Relaxed point defects in OsCa15O16 (Cmcm)

Each is one defect in a periodic cell, named by the atoms that it adds and removes. Nearby atoms may have rearranged, and its site needn't be the most stable one. Unless it was free, the lattice is the bulk crystal's, which may come from another functional.

O in place of one Ca atom (Ca29O33Os2, charge -1, atomic moments summing to 2.9 μB), loosely relaxed in r2SCAN:
64
Lattice="0 0 -9.4952 -6.7192 -6.7159 0 -6.7192 6.7159 0" pbc="T T T"
O -6.726 -1.687 -9.494
Ca -8.391 -0.012 -9.467
Ca -4.997 0.025 -9.451
Ca -8.439 3.329 -9.465
O -6.715 -5.03 -9.39
Ca -8.419 -3.414 -9.447
Ca -5.058 -3.35 -9.441
O -10.112 -1.664 -9.444
Ca -11.776 0.05 -9.352
Ca -1.451 -0.186 -9.301
Ca -5.324 3.591 -9.278
O -7.243 4.618 -8.237
Os -6.742 -5.029 -7.095
O -5.219 -3.513 -7.121
O -8.281 -3.438 -7.103
Ca -10.128 -1.727 -7.099
Ca -6.675 -1.659 -7.116
Ca -2.925 -1.674 -7.148
O -8.44 -0.071 -7.116
O -4.963 -0.06 -7.116
O -11.947 0.218 -7.099
Ca -10.177 1.595 -7.081
Ca -3.352 1.649 -7.146
Ca -6.783 1.912 -7.117
O -4.85 3.248 -7.051
O -1.575 0.305 -7.047
O -8.702 3.067 -6.9
O -6.725 -5.025 -4.816
Ca -8.391 -3.381 -4.764
Ca -5.031 -3.373 -4.796
O -10.088 -1.681 -4.755
O -3.329 -1.672 -4.753
Ca -11.857 -0.044 -4.84
Ca -8.403 0.005 -4.756
Ca -5.013 -0.001 -4.782
Ca -1.622 0.005 -4.802
Ca -5.061 3.373 -4.799
O -6.715 -1.687 -4.732
O -10.138 1.62 -4.67
O -6.712 1.675 -4.727
O -3.343 1.672 -4.67
Ca -8.401 3.348 -4.736
O -6.755 5 -4.596
Os -6.699 5.062 -2.567
O -11.833 -0.045 -2.501
O -8.403 -3.381 -2.357
O -5.034 -3.381 -2.368
Ca -6.713 -1.678 -2.364
Ca -3.313 -1.659 -2.362
O -1.533 -0.112 -2.434
O -8.415 0.012 -2.361
O -5.017 0.016 -2.368
Ca -10.133 1.627 -2.383
Ca -6.702 1.715 -2.355
O -8.26 3.496 -2.376
O -5.175 3.497 -2.417
Ca -6.718 -5.082 -2.349
Ca -10.151 -1.678 -2.348
Ca -3.36 1.681 -2.319
O -6.466 5.322 -0.739
O -3.37 -1.697 -0.003
O -10.12 1.646 -0.027
O -3.311 1.632 -0.019
O -6.731 1.671 -0.002

O in place of one Ca atom (Ca29O33Os2, charge -3, atomic moments summing to 0.9 μB), loosely relaxed in r2SCAN:
64
Lattice="0 0 -9.4952 -6.7192 -6.7159 0 -6.7192 6.7159 0" pbc="T T T"
O -10.086 -1.66 -9.454
O -6.726 -1.681 -9.492
Ca -8.398 -0.012 -9.457
Ca -8.444 3.323 -9.466
O -6.712 -5.013 -9.396
Ca -8.424 -3.421 -9.426
Ca -5.067 -3.352 -9.428
Ca -4.99 0.036 -9.44
Ca -11.777 0.056 -9.329
Ca -5.322 3.605 -9.312
Ca -1.398 -0.233 -9.246
O -7.185 4.539 -8.276
Os -6.713 -4.993 -7.089
O -8.343 -3.369 -7.097
O -5.082 -3.368 -7.119
Ca -10.176 -1.697 -7.095
Ca -6.694 -1.688 -7.108
Ca -3.028 -1.698 -7.124
O -8.43 -0.052 -7.115
O -4.993 -0.039 -7.11
O -11.827 0.088 -7.104
Ca -10.223 1.623 -7.075
Ca -3.306 1.656 -7.13
Ca -6.773 1.951 -7.128
O -1.622 0.221 -7.025
O -4.842 3.231 -7.046
O -8.702 3.067 -6.902
Ca -11.892 -0.057 -4.867
O -6.729 -5.015 -4.789
Ca -8.401 -3.395 -4.772
Ca -5.049 -3.38 -4.796
Ca -8.418 0.01 -4.767
Ca -5.013 0.011 -4.781
Ca -1.587 -0.038 -4.788
Ca -5.089 3.402 -4.77
O -6.757 4.977 -4.756
O -10.078 -1.683 -4.74
O -6.723 -1.681 -4.722
O -3.355 -1.676 -4.733
O -10.138 1.632 -4.674
O -6.72 1.666 -4.725
O -3.346 1.666 -4.673
Ca -8.388 3.371 -4.744
Os -6.715 5.051 -2.615
O -11.811 -0.024 -2.541
O -8.399 -3.375 -2.351
O -5.041 -3.376 -2.359
Ca -6.724 -1.683 -2.36
Ca -3.292 -1.648 -2.358
O -1.601 -0.055 -2.401
O -8.417 0.013 -2.361
O -5.031 0.005 -2.361
Ca -10.137 1.633 -2.395
Ca -6.698 1.733 -2.36
O -5.106 3.418 -2.392
O -8.289 3.468 -2.38
Ca -6.73 -5.12 -2.335
Ca -10.186 -1.681 -2.346
Ca -3.349 1.674 -2.319
O -6.409 5.372 -0.755
O -3.369 -1.696 0
O -3.324 1.645 -0.008
O -10.119 1.653 -0.037
O -6.738 1.654 -0.015

O in place of one Os atom (Ca30O33Os, charge -2), loosely relaxed in r2SCAN:
64
Lattice="0 0 -9.4952 -6.7192 -6.7159 0 -6.7192 6.7159 0" pbc="T T T"
Ca -5.081 -3.401 -9.458
Ca -8.405 -0.001 -9.488
Ca -5.025 0.005 -9.485
Ca -11.829 0.056 -9.452
Ca -8.328 -3.418 -9.424
O -0.94 0.72 -7.494
O -4.979 -3.298 -7.132
O -8.498 -3.198 -7.115
Ca -6.731 -1.753 -7.124
Ca -3.44 -1.762 -7.124
Ca -10.071 -1.663 -7.126
O -11.612 -0.097 -7.112
O -8.368 0.039 -7.127
O -5.04 0.02 -7.129
Ca -10.159 1.668 -7.125
Ca -6.705 1.704 -7.126
Ca -3.219 1.706 -7.135
O -8.371 3.375 -7.13
O -5.056 3.381 -7.129
Ca -6.695 5.187 -7.14
O -1.936 -0.261 -6.969
Ca -8.343 -3.39 -4.817
Ca -5.088 -3.411 -4.808
Ca -11.8 0.039 -4.786
Ca -8.398 0.004 -4.766
Ca -5.015 0.007 -4.771
O -10.072 -1.663 -4.719
O -6.705 -1.661 -4.742
O -3.358 -1.677 -4.729
Ca -1.603 0.031 -4.696
O -10.059 1.694 -4.73
O -6.705 1.703 -4.739
O -3.345 1.691 -4.736
Ca -8.374 3.409 -4.741
Ca -5.038 3.411 -4.743
O -6.703 5.059 -4.686
O -6.711 -5.03 -4.611
Ca -6.702 -5.067 -2.397
O -8.42 -3.343 -2.38
O -5 -3.339 -2.391
Ca -10.111 -1.668 -2.37
Ca -6.715 -1.691 -2.374
Ca -3.325 -1.682 -2.38
O -11.797 -0.063 -2.378
O -1.634 -0.055 -2.378
O -8.394 0.031 -2.379
O -5.022 0.033 -2.38
Ca -10.095 1.681 -2.376
Ca -6.715 1.735 -2.378
Ca -3.341 1.707 -2.378
O -8.345 3.414 -2.379
O -5.083 3.415 -2.381
Os -6.709 5.045 -2.382
O -6.672 -4.989 -0.22
O -6.713 5.045 -0.086
O -10.076 -1.666 -0.027
O -6.71 -1.661 -0.009
O -3.35 -1.67 -0.018
Ca -1.616 0.024 -0.043
O -10.062 1.691 -0.024
O -6.708 1.7 -0.017
O -3.361 1.684 -0.026
Ca -8.377 3.397 -0.019
Ca -5.039 3.409 -0.018

O in place of one Os atom (Ca30O33Os, charge -4), loosely relaxed in r2SCAN:
64
Lattice="0 0 -9.4952 -6.7192 -6.7159 0 -6.7192 6.7159 0" pbc="T T T"
Ca -5.043 -3.393 -9.454
O -6.688 -1.658 -9.492
Ca -11.808 0.032 -9.48
Ca -8.398 -0.026 -9.474
Ca -5.015 0.005 -9.482
Ca -1.571 0.06 -9.416
Ca -8.276 -3.493 -9.336
O -8.046 -5.118 -8.077
O -4.966 -3.301 -7.114
Ca -6.714 -1.747 -7.106
Ca -3.401 -1.732 -7.12
Ca -10.125 -1.638 -7.13
O -11.691 -0.074 -7.112
O -5.047 0.004 -7.115
O -8.388 0.074 -7.123
Ca -10.176 1.673 -7.132
Ca -6.696 1.684 -7.124
Ca -3.141 1.661 -7.113
O -8.381 3.282 -7.129
O -5.065 3.37 -7.114
Ca -6.717 5.111 -7.114
O -8.506 -2.951 -6.92
O -1.78 -0.467 -6.822
Ca -8.345 -3.392 -4.801
Ca -5.087 -3.409 -4.812
Ca -11.823 0.019 -4.794
Ca -8.41 -0.024 -4.771
Ca -5.003 -0.01 -4.758
O -6.703 -5.043 -4.656
O -3.399 -1.721 -4.669
O -10.114 -1.648 -4.687
O -6.693 -1.65 -4.706
Ca -1.611 -0.014 -4.737
O -10.066 1.672 -4.723
O -6.716 1.685 -4.73
O -3.348 1.676 -4.697
Ca -8.389 3.406 -4.747
Ca -5.021 3.377 -4.741
O -6.679 5.003 -4.627
Ca -6.717 -5.107 -2.446
O -8.41 -3.362 -2.389
O -4.973 -3.323 -2.426
Ca -10.102 -1.701 -2.357
Ca -6.707 -1.723 -2.354
Ca -3.304 -1.678 -2.357
O -11.783 -0.111 -2.414
O -1.623 -0.076 -2.354
O -8.399 0.015 -2.375
O -5.044 0.007 -2.386
Ca -10.124 1.666 -2.364
Ca -6.712 1.719 -2.371
Ca -3.324 1.671 -2.363
O -8.351 3.385 -2.373
O -5.087 3.4 -2.392
Os -6.701 5.016 -2.367
O -6.386 -5.002 -0.396
O -3.543 1.7 -0.148
O -6.701 5.031 -0.059
O -10.086 -1.661 -0.017
O -3.345 -1.678 -0.01
O -10.013 1.681 -0.021
O -6.734 1.684 -0.016
Ca -8.368 3.399 -0.009
Ca -5.035 3.389 -0.019

O in place of one Os atom (Ca30O33Os, charge -3, atomic moments summing to 0.9 μB), loosely relaxed in r2SCAN:
64
Lattice="0 0 -9.4952 -6.7192 -6.7159 0 -6.7192 6.7159 0" pbc="T T T"
Ca -5.038 -3.362 -9.463
O -6.712 -1.663 -9.491
Ca -8.422 -0.025 -9.472
Ca -5.031 0.012 -9.47
Ca -5.031 3.411 -9.481
Ca -11.895 0.102 -9.406
Ca -8.257 -3.528 -9.341
O -7.45 -5.596 -7.974
O -4.982 -3.298 -7.131
O -8.51 -3.151 -7.059
Ca -6.727 -1.751 -7.112
Ca -10.105 -1.671 -7.13
Ca -3.418 -1.744 -7.112
O -11.619 -0.083 -7.075
O -8.372 0.04 -7.117
O -5.054 0.014 -7.125
Ca -3.044 1.616 -7.139
Ca -10.161 1.672 -7.114
Ca -6.691 1.713 -7.118
O -8.383 3.342 -7.13
O -5.089 3.407 -7.12
Ca -6.757 5.27 -7.14
O -1.922 -0.306 -6.83
Ca -8.361 -3.388 -4.805
Ca -5.098 -3.418 -4.823
Ca -11.808 0.022 -4.782
Ca -8.408 -0.005 -4.762
Ca -5.009 -0.001 -4.773
Ca -5.037 3.398 -4.761
O -6.727 -5.043 -4.658
O -10.082 -1.665 -4.7
O -6.716 -1.661 -4.729
O -3.403 -1.724 -4.682
Ca -1.631 -0.008 -4.694
O -10.066 1.681 -4.718
O -6.713 1.692 -4.73
O -3.356 1.69 -4.714
Ca -8.382 3.407 -4.743
O -6.7 5.037 -4.653
Ca -6.718 -5.086 -2.457
O -8.43 -3.354 -2.381
O -4.991 -3.335 -2.423
Ca -6.724 -1.715 -2.359
Ca -3.335 -1.693 -2.383
O -11.808 -0.08 -2.376
O -1.647 -0.063 -2.37
O -8.4 0.021 -2.369
O -5.036 0.025 -2.371
Ca -10.116 1.666 -2.363
Ca -6.719 1.727 -2.371
Ca -3.351 1.706 -2.366
O -8.356 3.394 -2.372
O -5.093 3.409 -2.373
Os -6.717 5.03 -2.374
Ca -10.122 -1.679 -2.343
O -6.545 -4.888 -0.373
Ca -1.649 -0.027 -0.057
O -6.718 5.031 -0.086
O -10.096 -1.657 -0.01
O -3.35 -1.676 -0.021
O -10.056 1.689 -0.012
O -6.714 1.688 -0.012
O -3.389 1.68 -0.039
Ca -8.368 3.379 -0.008

Ca in place of one O atom (Ca31O31Os2, charge +2, atomic moments summing to 1.4 μB), loosely relaxed in r2SCAN:
64
Lattice="0 0 -9.4952 -6.7192 -6.7159 0 -6.7192 6.7159 0" pbc="T T T"
O -10.094 1.68 -9.474
Ca -7.888 -5.056 -8.08
O -8.594 -3.259 -7.188
O -1.831 -0.128 -7.182
O -5.006 -3.22 -7.122
Ca -10.12 -1.66 -7.108
Ca -6.775 -1.702 -7.137
Ca -3.386 -1.681 -7.13
O -11.764 -0.142 -7.074
O -8.389 -0.014 -7.131
O -5.095 -0.012 -7.144
Ca -9.863 1.692 -7.069
Ca -6.732 1.681 -7.114
O -8.373 3.384 -7.134
O -5.113 3.388 -7.134
Ca -6.773 5.052 -7.127
Ca -3.616 1.698 -7.05
Os -5.787 -5.016 -6.792
O -6.631 -5.063 -4.863
Ca -8.398 -3.358 -4.838
O -6.703 -1.713 -4.761
O -3.339 -1.667 -4.763
Ca -1.666 -0.017 -4.83
O -3.356 1.68 -4.76
Ca -4.96 -3.323 -4.718
O -10.066 -1.694 -4.746
Ca -11.713 -0.06 -4.681
Ca -8.367 -0.012 -4.727
Ca -5.056 -0.013 -4.745
O -9.988 1.685 -4.681
O -6.697 1.683 -4.749
Ca -8.338 3.398 -4.699
Ca -5.082 3.397 -4.703
O -6.707 5.071 -4.66
Ca -6.723 -5.08 -2.557
Ca -3.342 -1.705 -2.458
O -1.616 -0.049 -2.473
O -8.391 -3.385 -2.422
O -5.059 -3.409 -2.363
Ca -6.709 -1.671 -2.413
Ca -10.154 -1.647 -2.433
O -11.838 -0.016 -2.35
O -8.405 -0.004 -2.358
O -5.008 0.01 -2.372
Ca -10.056 1.682 -2.366
Ca -6.711 1.72 -2.39
Ca -3.353 1.68 -2.415
O -8.331 3.426 -2.367
O -5.085 3.417 -2.362
Os -6.716 5.048 -2.385
Ca -1.777 -0.31 -0.254
Ca -8.564 -3.075 -0.182
O -3.399 -1.738 -0.061
O -6.718 5.046 -0.084
Ca -5 -3.316 -0.024
O -6.739 -1.713 -0.027
O -10.147 -1.615 -0.038
Ca -11.747 -0.049 -0.03
Ca -8.392 0.043 -0.014
Ca -5.061 -0.008 -0.017
O -6.701 1.679 -0.011
O -3.183 1.663 0
Ca -8.368 3.332 -0.038
Ca -5.102 3.392 -0.039

Ca in place of one O atom (Ca31O31Os2, charge +4), loosely relaxed in r2SCAN:
64
Lattice="0 0 -9.4952 -6.7192 -6.7159 0 -6.7192 6.7159 0" pbc="T T T"
O -10.109 1.679 -9.472
O -3.147 1.665 -9.487
Ca -7.897 -5.045 -8.112
O -8.566 -3.259 -7.184
O -1.804 -0.125 -7.185
O -4.991 -3.391 -7.142
Ca -10.11 -1.658 -7.112
Ca -6.775 -1.677 -7.132
Ca -3.378 -1.691 -7.124
O -11.735 0.008 -7.145
O -8.382 -0.022 -7.131
O -5.08 -0.04 -7.143
Ca -9.828 1.688 -7.066
Ca -6.719 1.678 -7.114
O -8.366 3.39 -7.139
O -5.103 3.417 -7.138
Ca -6.773 5.027 -7.131
Ca -3.631 1.698 -7.04
Os -5.809 -5.047 -6.655
O -6.721 -5.042 -4.966
Ca -8.455 -3.318 -4.826
O -10.083 -1.679 -4.757
O -6.687 -1.746 -4.766
O -3.341 -1.678 -4.764
Ca -1.722 -0.044 -4.816
O -6.7 1.679 -4.754
O -3.359 1.679 -4.753
Ca -4.908 -3.292 -4.658
Ca -8.357 -0.007 -4.724
Ca -5.063 -0.006 -4.741
O -10.011 1.68 -4.679
Ca -8.322 3.388 -4.698
Ca -5.093 3.388 -4.705
O -6.704 5.094 -4.676
Ca -11.669 -0.088 -4.62
Ca -6.74 -5.045 -2.615
O -8.39 -3.395 -2.418
O -5.068 -3.428 -2.36
Ca -6.717 -1.669 -2.407
Ca -3.331 -1.696 -2.45
Ca -10.149 -1.65 -2.436
O -1.555 -0.051 -2.441
O -8.411 -0.012 -2.355
O -4.999 -0.005 -2.366
Ca -10.029 1.689 -2.363
Ca -6.703 1.713 -2.391
Ca -3.37 1.683 -2.409
O -8.318 3.437 -2.367
O -5.102 3.438 -2.366
Os -6.713 5.052 -2.402
O -11.884 -0.006 -2.343
Ca -8.603 -3.033 -0.19
Ca -1.839 -0.343 -0.234
Ca -4.974 -3.313 -0.055
Ca -11.716 -0.056 -0.073
O -6.717 5.092 -0.118
O -6.732 -1.756 -0.012
O -3.421 -1.766 -0.045
O -10.164 -1.593 -0.032
Ca -5.071 -0.008 -0.016
Ca -8.38 0.053 -0.013
O -6.697 1.681 -0.007
Ca -8.356 3.322 -0.038
Ca -5.11 3.393 -0.039

Ca in place of one O atom (Ca31O31Os2, charge -2), loosely relaxed in r2SCAN:
64
Lattice="0 0 -9.4952 -6.7192 -6.7159 0 -6.7192 6.7159 0" pbc="T T T"
Ca -5.004 -3.428 -9.437
Ca -11.739 0.054 -9.443
Ca -7.716 -5.045 -7.918
O -8.649 -3.245 -7.169
O -1.906 -0.129 -7.165
Os -5.551 -5.043 -7.068
O -4.924 -3.09 -7.105
Ca -6.757 -1.8 -7.137
Ca -10.103 -1.679 -7.109
Ca -3.378 -1.669 -7.121
O -11.668 -0.284 -7.09
O -8.339 -0.042 -7.144
O -5.107 0.012 -7.14
Ca -9.797 1.699 -7.142
Ca -6.72 1.685 -7.132
Ca -3.578 1.688 -7.1
O -8.322 3.422 -7.148
O -5.117 3.361 -7.135
Ca -6.76 5.152 -7.138
Ca -8.379 -3.399 -4.806
Ca -5.066 -3.44 -4.801
Ca -5.057 -0.041 -4.768
Ca -1.638 0.029 -4.795
Ca -11.808 0.063 -4.775
O -6.704 1.689 -4.758
O -3.412 1.681 -4.758
O -10.089 -1.672 -4.743
O -6.728 -1.696 -4.749
O -3.357 -1.672 -4.749
Ca -8.392 -0.028 -4.75
O -9.935 1.689 -4.677
Ca -8.368 3.416 -4.725
Ca -5.08 3.43 -4.733
O -6.726 5.069 -4.671
O -6.816 -5.029 -4.481
O -1.689 -0.109 -2.453
O -5.027 -3.393 -2.379
O -8.502 -3.306 -2.426
Ca -6.72 -1.734 -2.404
Ca -3.376 -1.732 -2.445
Ca -10.18 -1.633 -2.431
O -11.832 -0.037 -2.373
O -8.382 -0.008 -2.392
O -5.041 0.007 -2.39
Ca -10.084 1.669 -2.391
Ca -6.723 1.714 -2.402
Ca -3.352 1.674 -2.403
O -8.338 3.418 -2.399
O -5.102 3.41 -2.384
Os -6.736 5.045 -2.391
Ca -6.744 -5.099 -2.342
Ca -1.757 -0.209 -0.197
Ca -8.536 -3.184 -0.146
O -3.391 -1.721 -0.075
O -10.125 -1.628 -0.063
O -9.91 1.69 -0.105
Ca -8.354 3.375 -0.072
O -6.719 5.045 -0.103
O -6.746 -1.685 -0.038
Ca -8.377 0.005 -0.039
Ca -5.062 -0.034 -0.016
O -6.698 1.685 -0.03
O -3.377 1.679 -0.004
Ca -5.087 3.417 -0.041

Ca in place of one O atom (Ca31O31Os2, charge -4, atomic moments summing to 1.9 μB), loosely relaxed in r2SCAN:
64
Lattice="0 0 -9.4952 -6.7192 -6.7159 0 -6.7192 6.7159 0" pbc="T T T"
O -10.108 -1.619 -9.463
O -3.32 -1.613 -9.47
Ca -8.38 0.052 -9.475
Ca -5.048 0.051 -9.477
O -6.713 1.676 -9.469
Ca -8.481 -3.222 -9.435
Ca -4.948 -3.22 -9.449
O -9.949 1.76 -9.427
O -3.483 1.762 -9.42
Ca -8.339 3.408 -9.429
Ca -5.09 3.404 -9.432
Ca -11.544 0.138 -9.27
Ca -1.885 0.141 -9.262
O -6.711 4.953 -9.276
Os -6.706 -4.928 -8.413
Ca -6.716 5.363 -7.151
Ca -6.722 -1.757 -7.128
O -8.39 0.017 -7.115
O -5.051 0.016 -7.116
Ca -10.177 1.726 -7.074
Ca -6.716 1.692 -7.114
Ca -3.266 1.73 -7.06
O -8.413 3.35 -7.114
O -5.028 3.348 -7.098
O -8.496 -3.214 -7.017
O -4.95 -3.222 -7.032
Ca -10.08 -1.671 -7.037
Ca -3.368 -1.668 -7.045
O -11.541 -0.061 -6.943
O -1.898 -0.069 -6.937
O -6.676 5.176 -5.032
Ca -8.474 3.308 -4.864
Ca -5.022 -0.017 -4.751
O -6.723 1.543 -4.811
Ca -5.007 3.339 -4.814
Ca -8.36 -3.389 -4.721
Ca -5.089 -3.389 -4.729
O -10.051 -1.689 -4.678
O -6.722 -1.687 -4.722
O -3.41 -1.696 -4.698
Ca -8.417 -0.023 -4.75
O -10.088 1.684 -4.698
O -3.36 1.691 -4.692
Ca -11.807 0.042 -4.622
Ca -1.622 0.033 -4.626
O -6.722 -5.006 -4.378
Os -6.821 4.39 -3.222
Ca -10.225 -1.632 -2.366
Ca -6.713 -1.6 -2.353
Ca -3.19 -1.63 -2.38
O -8.402 0.011 -2.368
O -5.026 0.013 -2.37
Ca -6.712 1.668 -2.388
O -8.443 -3.216 -2.324
O -4.985 -3.221 -2.332
Ca -10.025 1.772 -2.318
Ca -3.411 1.778 -2.319
O -5.055 3.259 -2.25
O -11.559 0.27 -2.197
O -1.865 0.292 -2.18
O -8.375 3.232 -2.218
Ca -6.719 -4.744 -2.144
Ca -6.711 6.075 -1.595
O -6.715 -1.535 -0.008

Ca in place of one O atom (Ca31O31Os2, charge +1, atomic moments summing to 1.3 μB), loosely relaxed in r2SCAN:
64
Lattice="0 0 -9.4952 -6.7192 -6.7159 0 -6.7192 6.7159 0" pbc="T T T"
Ca -4.996 -3.348 -9.481
Ca -7.84 -5.053 -8.081
O -8.61 -3.248 -7.192
O -1.853 -0.138 -7.186
O -5.013 -3.172 -7.088
Ca -10.125 -1.665 -7.104
Ca -6.778 -1.71 -7.133
Ca -3.394 -1.684 -7.12
O -11.76 -0.204 -7.077
O -8.387 -0.016 -7.133
O -5.1 -0.001 -7.144
Ca -9.873 1.692 -7.083
Ca -6.737 1.681 -7.117
Ca -3.603 1.691 -7.065
O -8.372 3.384 -7.136
O -5.114 3.37 -7.135
Ca -6.779 5.052 -7.132
Os -5.751 -5.042 -6.875
Ca -8.38 -3.37 -4.835
O -6.708 -1.698 -4.753
O -3.342 -1.666 -4.756
Ca -5.051 -0.017 -4.754
Ca -1.647 0.003 -4.828
O -6.696 1.687 -4.751
O -3.365 1.683 -4.767
O -6.649 -5.038 -4.749
Ca -4.983 -3.358 -4.736
O -10.07 -1.687 -4.746
Ca -11.734 -0.022 -4.705
Ca -8.376 -0.012 -4.732
O -9.969 1.687 -4.674
Ca -8.347 3.403 -4.705
Ca -5.077 3.406 -4.713
O -6.711 5.068 -4.659
Ca -6.725 -5.078 -2.498
Ca -3.35 -1.712 -2.456
O -1.634 -0.062 -2.475
O -8.42 -3.363 -2.427
O -5.046 -3.395 -2.355
Ca -6.709 -1.684 -2.411
Ca -10.159 -1.64 -2.438
O -11.835 -0.025 -2.353
O -8.397 -0.003 -2.363
O -5.016 0.011 -2.377
Ca -10.064 1.679 -2.37
Ca -6.713 1.721 -2.394
Ca -3.356 1.678 -2.421
O -8.333 3.424 -2.373
O -5.089 3.417 -2.367
Os -6.721 5.046 -2.385
Ca -1.772 -0.299 -0.252
Ca -8.56 -3.09 -0.183
O -3.395 -1.738 -0.058
O -6.714 5.041 -0.087
O -6.738 -1.707 -0.028
O -10.136 -1.615 -0.043
Ca -11.738 -0.026 -0.007
Ca -8.385 0.04 -0.017
Ca -5.055 -0.013 -0.017
O -10.036 1.683 -0.013
O -6.694 1.681 -0.015
O -3.227 1.668 -0.005
Ca -8.363 3.337 -0.043
Ca -5.09 3.395 -0.039

Ca in place of one O atom (Ca31O31Os2, charge +3, atomic moments summing to 0.4 μB), loosely relaxed in r2SCAN:
64
Lattice="0 0 -9.4952 -6.7192 -6.7159 0 -6.7192 6.7159 0" pbc="T T T"
O -10.105 1.68 -9.47
O -3.171 1.663 -9.484
Ca -7.876 -5.054 -8.111
O -8.554 -3.26 -7.186
O -1.796 -0.128 -7.185
O -5.023 -3.385 -7.125
Ca -10.111 -1.656 -7.121
Ca -6.778 -1.68 -7.139
Ca -3.385 -1.693 -7.134
O -11.761 0.007 -7.131
O -8.39 -0.016 -7.13
O -5.085 -0.035 -7.146
Ca -9.862 1.688 -7.074
Ca -6.73 1.682 -7.114
Ca -3.613 1.696 -7.051
O -8.376 3.387 -7.137
O -5.102 3.412 -7.137
Ca -6.774 5.029 -7.139
Os -5.844 -5.046 -6.633
O -6.696 -5.041 -4.89
Ca -8.439 -3.327 -4.823
O -10.079 -1.676 -4.762
O -6.689 -1.733 -4.773
O -3.345 -1.68 -4.772
Ca -1.707 -0.039 -4.818
O -6.694 1.682 -4.752
O -3.358 1.683 -4.763
Ca -4.924 -3.307 -4.656
Ca -8.358 -0.002 -4.728
Ca -5.055 -0.006 -4.746
O -9.993 1.687 -4.678
Ca -8.322 3.394 -4.701
Ca -5.088 3.393 -4.703
O -6.699 5.095 -4.686
Ca -11.681 -0.074 -4.623
Ca -6.744 -5.077 -2.521
O -1.619 -0.049 -2.482
O -8.399 -3.38 -2.436
O -5.057 -3.417 -2.366
Ca -6.71 -1.669 -2.411
Ca -3.335 -1.7 -2.445
Ca -10.147 -1.649 -2.429
O -11.837 -0.005 -2.363
O -8.4 -0.009 -2.36
O -5.007 0.003 -2.376
Ca -10.03 1.686 -2.359
Ca -6.703 1.723 -2.386
Ca -3.366 1.68 -2.413
O -8.321 3.437 -2.37
O -5.086 3.429 -2.366
Os -6.712 5.058 -2.397
Ca -1.786 -0.318 -0.263
Ca -8.568 -3.069 -0.196
Ca -5.001 -3.327 -0.056
Ca -11.746 -0.048 -0.082
O -6.715 5.049 -0.093
O -3.408 -1.752 -0.043
O -6.731 -1.726 -0.015
O -10.155 -1.608 -0.03
Ca -8.391 0.048 -0.017
Ca -5.058 -0.008 -0.024
O -6.697 1.677 -0.006
Ca -8.366 3.325 -0.042
Ca -5.1 3.388 -0.047

Ca in place of one O atom (Ca31O31Os2, charge -1, atomic moments summing to 0.4 μB), loosely relaxed in r2SCAN:
64
Lattice="0 0 -9.4952 -6.7192 -6.7159 0 -6.7192 6.7159 0" pbc="T T T"
Ca -4.968 -3.377 -9.459
Ca -11.709 0.007 -9.467
Ca -7.789 -5.048 -7.922
Os -5.591 -5.044 -7.173
O -8.35 -0.041 -7.151
O -8.333 3.418 -7.152
O -8.655 -3.243 -7.141
O -4.935 -3.102 -7.126
Ca -6.763 -1.795 -7.14
Ca -10.11 -1.676 -7.095
Ca -3.384 -1.673 -7.107
O -11.681 -0.274 -7.109
O -1.91 -0.132 -7.13
O -5.113 0.01 -7.14
Ca -9.808 1.699 -7.147
Ca -6.733 1.685 -7.129
Ca -3.607 1.689 -7.069
O -5.125 3.362 -7.134
Ca -6.767 5.143 -7.137
Ca -8.384 -3.397 -4.797
Ca -5.069 -3.434 -4.812
O -6.729 -1.704 -4.751
Ca -8.394 -0.026 -4.756
Ca -5.063 -0.041 -4.762
Ca -1.647 0.021 -4.779
Ca -11.81 0.053 -4.779
O -6.71 1.688 -4.757
O -10.094 -1.672 -4.733
O -3.365 -1.679 -4.739
O -9.971 1.686 -4.705
O -3.408 1.683 -4.746
Ca -8.371 3.411 -4.732
Ca -5.088 3.429 -4.727
O -6.729 5.071 -4.665
O -6.784 -5.034 -4.497
Ca -6.734 -5.093 -2.367
O -5.039 -3.398 -2.361
O -8.469 -3.337 -2.391
Ca -6.715 -1.716 -2.412
Ca -3.366 -1.723 -2.448
Ca -10.171 -1.633 -2.437
O -1.671 -0.083 -2.425
O -11.834 -0.032 -2.361
O -8.386 -0.007 -2.396
O -5.036 0.007 -2.382
Ca -10.077 1.671 -2.402
Ca -6.721 1.715 -2.405
Ca -3.366 1.676 -2.402
O -8.335 3.421 -2.402
O -5.099 3.414 -2.377
Os -6.732 5.046 -2.387
Ca -1.757 -0.234 -0.186
Ca -8.536 -3.152 -0.135
O -3.37 -1.714 -0.068
O -10.108 -1.634 -0.056
O -9.915 1.691 -0.113
Ca -8.339 3.365 -0.072
O -6.708 5.053 -0.103
O -6.735 -1.697 -0.048
Ca -8.364 0.019 -0.04
Ca -5.056 -0.027 -0.01
O -6.68 1.684 -0.03
O -3.31 1.674 0.001
Ca -5.085 3.41 -0.033
